Relaxed surfaces of Ti3Nb2C4 (C2/m)

Miller indices refer to the conventional cell with roughly a = 10.2 Å, b = 3.1 Å, c = 7.6 Å, beta = 119.1°. A slab's termination, or an adsorbate's site, needn't be the most stable one. Unless it was free, the lattice is the bulk crystal's, which may come from another functional.

A (31-2) slab (16 C, 8 Nb and 12 Ti atoms), relaxed in RPBE:
36
Lattice="6.9741 0 0 -0.0055 6.9681 0 0 0 21.5585" pbc="T T F"
C 2.071 0.69 7.427
C 6.227 2.078 7.364
C 0.681 4.849 7.409
C 4.823 6.251 7.408
Ti 4.184 1.252 7.601
Nb 1.246 2.69 7.603
Nb 5.664 4.243 7.561
Ti 2.698 5.657 7.587
Ti 6.954 6.949 7.592
Nb 6.244 2.049 9.637
Ti 2.089 0.596 9.708
C 4.144 1.357 9.679
Nb 3.519 3.514 9.728
C 5.563 4.19 9.679
Ti 0.629 4.95 9.71
C 2.737 5.563 9.667
Ti 4.859 6.264 9.713
C 6.948 6.944 9.694
Nb 4.083 1.334 11.83
Ti 2.738 5.552 11.846
Ti -0.005 6.866 11.848
C 2.04 0.658 11.879
Nb 1.359 2.799 11.922
C 3.459 3.491 11.88
Ti 5.514 4.252 11.851
C 0.649 4.872 11.864
C 4.86 6.253 11.891
Nb 1.939 0.605 13.997
Nb 6.357 2.158 13.955
Ti 3.419 3.596 13.958
Ti 0.643 4.867 13.967
Ti 4.899 6.159 13.972
C 6.922 -0.001 14.149
C 5.532 4.158 14.131
C 1.376 2.769 14.194
C 2.774 5.565 14.15

A (31-2) slab with H added as an adsorbate (16 C, 1 H, 8 Nb and 12 Ti atoms), relaxed in RPBE with the first 18 atoms held:
37
Lattice="-0.0055 6.9681 0 -6.9741 0 0 0 0 21.5585" pbc="T T F"
C -0.747 2.078 6.114
C -4.903 0.69 6.177
C -6.293 4.849 6.159
C -2.151 6.251 6.158
Nb -1.31 4.243 6.311
Ti -4.276 5.657 6.337
Ti -0.02 6.949 6.342
Ti -2.79 1.252 6.351
Nb -5.728 2.69 6.353
C -2.83 1.357 8.429
Nb -0.731 2.049 8.387
C -1.411 4.19 8.429
C -4.237 5.563 8.417
C -0.026 6.944 8.444
Ti -4.885 0.596 8.458
Nb -3.455 3.514 8.478
Ti -6.345 4.95 8.46
Ti -2.115 6.264 8.463
C -4.934 0.655 10.629
Nb -2.884 1.342 10.577
C -3.522 3.493 10.628
Ti -1.46 4.25 10.597
C -6.326 4.872 10.616
Ti -4.237 5.552 10.593
C -2.114 6.251 10.637
Ti -6.977 6.866 10.595
Nb -5.622 2.795 10.677
Nb -5.042 0.601 12.746
Nb -0.621 2.146 12.702
Ti -3.556 3.602 12.706
Ti -6.335 4.861 12.722
Ti -2.071 6.154 12.714
H -2.8 1.345 12.773
C -5.587 2.769 12.941
C -1.446 4.148 12.888
C -4.198 5.568 12.904
C -0.064 6.957 12.905

A (31-2) slab with Cl added as an adsorbate (16 C, 1 Cl, 8 Nb and 12 Ti atoms), relaxed in RPBE with the first 18 atoms held:
37
Lattice="-0.0055 6.9681 0 -6.9741 0 0 0 0 21.5585" pbc="T T F"
C -0.747 2.078 6.114
C -4.903 0.69 6.177
C -6.293 4.849 6.159
C -2.151 6.251 6.158
Nb -1.31 4.243 6.311
Ti -4.276 5.657 6.337
Ti -0.02 6.949 6.342
Ti -2.79 1.252 6.351
Nb -5.728 2.69 6.353
C -2.83 1.357 8.429
Nb -0.731 2.049 8.387
C -1.411 4.19 8.429
C -4.237 5.563 8.417
C -0.026 6.944 8.444
Ti -4.885 0.596 8.458
Nb -3.455 3.514 8.478
Ti -6.345 4.95 8.46
Ti -2.115 6.264 8.463
Nb -2.877 1.334 10.544
C -4.925 0.657 10.642
C -3.513 3.485 10.645
Ti -1.461 4.245 10.612
C -6.324 4.864 10.617
Ti -4.228 5.552 10.6
Ti -0.008 6.879 10.607
Nb -5.591 2.798 10.684
C -2.111 6.255 10.654
Ti -3.547 3.583 12.732
Ti -6.33 4.861 12.706
Nb -5.019 0.589 12.768
Nb -0.637 2.155 12.848
Ti -2.07 6.167 12.752
C -5.64 2.779 12.911
C -1.435 4.186 12.876
C -4.204 5.535 12.875
C -0.022 6.955 12.894
Cl -2.809 1.371 14.342
